Relaxed point defects in Fe4AlSi3 (P4/mmm)

Each is one defect in a periodic cell, named by the atoms that it adds and removes. Nearby atoms may have rearranged, and its site needn't be the most stable one. Unless it was free, the lattice is the bulk crystal's, which may come from another functional.

One interstitial O atom (Al8Fe32OSi24), relaxed in PBEsol with the lattice free:
65
Lattice="7.8123 0.0316 5.5254 7.8123 0.0316 -5.5254 0.0316 7.8123 -5.5254" pbc="T T T"
Fe 7.84 5.871 -9.602
Fe 9.799 7.831 -9.583
Si 7.831 3.937 -8.279
Si 5.882 5.88 -8.266
Si 9.792 5.904 -8.277
Si 7.813 7.81 -8.239
Fe 7.841 5.887 -6.934
O 8.876 1.093 -5.515
Si 10.081 2.298 -5.515
Al 3.928 3.925 -5.515
Al 7.835 3.967 -5.515
Al 11.806 4.023 -5.515
Si 5.883 5.881 -5.515
Si 9.794 5.924 -5.515
Si 13.663 5.88 -5.515
Al 15.455 7.672 -5.515
Fe 5.842 0.025 -4.076
Fe 3.92 1.973 -4.089
Fe 7.801 1.984 -4.058
Fe 11.749 2.006 -4.082
Fe 1.975 3.918 -4.089
Fe 5.884 3.925 -4.095
Fe 9.789 3.965 -4.082
Fe 13.699 3.96 -4.082
Fe 3.928 5.881 -4.095
Fe 7.841 5.887 -4.095
Fe 11.743 5.916 -4.082
Si 3.908 0.016 -2.754
Si 11.721 0.048 -2.751
Si 1.99 1.987 -2.785
Si 5.875 1.977 -2.752
Si 13.687 2.009 -2.753
Si 3.937 3.935 -2.764
Si 7.831 3.937 -2.751
Si 5.882 5.88 -2.764
Si 9.792 5.904 -2.753
Si 7.813 7.81 -2.79
Si 9.802 2.019 -2.719
Si 11.749 3.966 -2.74
Fe 5.858 0.026 -1.409
Fe 9.767 0.044 -1.418
Fe 3.936 1.975 -1.422
Fe 7.827 1.984 -1.418
Fe 11.732 2.004 -1.415
Fe 1.977 3.934 -1.422
Fe 5.887 3.929 -1.423
Fe 9.787 3.949 -1.415
Fe 13.696 3.957 -1.409
Fe 3.931 5.885 -1.423
Fe 7.84 5.871 -1.428
Fe 11.74 5.913 -1.409
Fe 9.799 7.831 -1.447
Al 3.938 0.02 0.011
Al 7.816 0.033 0.011
Al 11.709 0.05 0.011
Si 5.894 1.979 0.011
Si 9.775 1.992 0.011
Si 13.623 1.999 0.011
Al 7.833 3.926 0.011
Si 9.782 5.84 0.011
Fe 5.858 0.026 1.43
Fe 9.767 0.044 1.439
Fe 7.827 1.984 1.439
Fe 5.842 0.025 4.097
Fe 7.801 1.984 4.079
